Relaxed structures: Fm-3m KCl(100) on Fm-3m Mg2Si(110)

3 cells of KCl(100) on 2 of Mg2Si(110), with [011] along [1-10]; the film is strained by +1.3% and −4.5% in the plane and +0.5% along its normal. The learned potential PET-MAD placed the film on the substrate, for up to three pairs of terminations. DFT then relaxed up to 6 Å on each side of the interface, with the rest of the substrate held and the rest of the film rigid, and the same atoms of each slab alone.

The interface (18 Cl, 18 K, 40 Mg and 20 Si atoms), relaxed in r2SCAN+rVV10:
96
Lattice="4.4702 0 0 0 12.6436 0 0 0 53.76" pbc="T T F"
Si 2.233 3.16 7.423
Si 2.233 9.482 7.423
Mg 4.47 1.705 7.538
Mg 4.47 4.61 7.543
Mg 4.47 8.026 7.538
Mg 4.47 10.932 7.543
Si 0.001 0.001 9.639
Si 0.001 6.322 9.639
Mg 2.236 1.607 9.66
Mg 2.237 4.716 9.662
Mg 2.236 7.928 9.66
Mg 2.237 11.038 9.662
Mg 0 1.58 11.913
Si 2.235 3.161 11.913
Mg 0 4.741 11.913
Mg 0 7.902 11.913
Si 2.235 9.483 11.913
Mg 0 11.063 11.913
Si 0 0 14.148
Mg 2.235 1.58 14.148
Mg 2.235 4.741 14.148
Si 0 6.322 14.148
Mg 2.235 7.902 14.148
Mg 2.235 11.063 14.148
Mg 0 1.58 16.383
Si 2.235 3.161 16.383
Mg 0 4.741 16.383
Mg 0 7.902 16.383
Si 2.235 9.483 16.383
Mg 0 11.063 16.383
Si 0 0 18.618
Mg 2.235 1.58 18.618
Mg 2.235 4.741 18.618
Si 0 6.322 18.618
Mg 2.235 7.902 18.618
Mg 2.235 11.063 18.618
Mg 0 1.58 20.853
Si 2.235 3.161 20.853
Mg 0 4.741 20.853
Mg 0 7.902 20.853
Si 2.235 9.483 20.853
Mg 0 11.063 20.853
Si 4.468 0.001 23.061
Mg 2.233 1.568 23.096
Mg 2.233 4.741 23.102
Si 4.468 6.305 23.059
Mg 2.233 7.885 23.083
Mg 2.233 11.066 23.088
Mg 4.466 1.553 25.316
Mg 4.466 4.75 25.349
Mg 4.466 7.88 25.295
Si 2.231 9.478 25.339
Mg 4.466 11.074 25.312
Si 2.231 3.154 25.415
Mg 2.229 1.342 27.379
Si 4.464 6.324 27.473
Mg 2.229 7.811 27.482
Mg 2.229 11.053 27.526
Mg 2.229 4.863 27.643
Si 4.464 12.594 27.564
Cl 2.227 9.253 29.66
K 4.46 2.518 30.503
Cl 2.225 4.648 30.539
K 4.459 6.833 30.587
K 4.461 11.256 30.654
Cl 2.225 0.57 31.032
K 2.22 4.647 33.726
Cl 4.455 6.835 33.719
Cl 4.455 10.951 33.813
K 2.22 0.501 33.943
Cl 4.455 2.607 33.851
K 2.22 8.915 33.884
Cl 2.22 0.467 36.962
K 4.455 2.574 36.962
Cl 2.22 4.681 36.962
K 4.455 6.788 36.962
Cl 2.22 8.896 36.962
K 4.455 11.003 36.962
K 2.22 0.467 40.1
Cl 4.455 2.574 40.1
K 2.22 4.681 40.1
Cl 4.455 6.788 40.1
K 2.22 8.896 40.1
Cl 4.455 11.003 40.1
Cl 2.225 0.471 43.232
K 4.462 2.578 43.233
Cl 2.225 4.685 43.232
K 4.462 6.793 43.233
Cl 2.225 8.9 43.232
K 4.462 11.007 43.233
K 2.218 0.468 46.34
K 2.218 4.683 46.34
K 2.218 8.897 46.34
Cl 4.452 2.576 46.363
Cl 4.452 6.79 46.363
Cl 4.452 11.005 46.363

The strained slab of Fm-3m KCl(100) alone (18 Cl and 18 K atoms), relaxed in r2SCAN+rVV10:
36
Lattice="4.4702 0 0 0 12.6436 0 0 0 28.8" pbc="T T F"
Cl 2.214 0.44 6.57
K 4.449 2.548 6.595
Cl 2.216 4.656 6.57
K 4.454 6.766 6.595
Cl 2.218 8.87 6.573
K 4.454 10.978 6.594
K 2.22 0.427 9.696
Cl 4.453 2.537 9.701
K 2.215 4.644 9.692
Cl 4.453 6.75 9.7
K 2.217 8.855 9.694
Cl 4.453 10.964 9.7
Cl 2.218 0.429 12.83
K 4.454 2.537 12.83
Cl 2.218 4.644 12.83
K 4.454 6.751 12.83
Cl 2.218 8.859 12.83
K 4.454 10.966 12.83
K 2.218 0.429 15.967
Cl 4.454 2.537 15.967
K 2.218 4.644 15.967
Cl 4.454 6.751 15.967
K 2.218 8.859 15.967
Cl 4.454 10.966 15.967
Cl 2.223 0.434 19.1
K 4.46 2.541 19.101
Cl 2.223 4.648 19.1
K 4.46 6.756 19.101
Cl 2.223 8.863 19.1
K 4.46 10.97 19.101
K 2.216 0.431 22.207
Cl 4.45 2.539 22.23
K 2.216 4.646 22.207
Cl 4.45 6.753 22.23
K 2.216 8.861 22.207
Cl 4.45 10.968 22.23
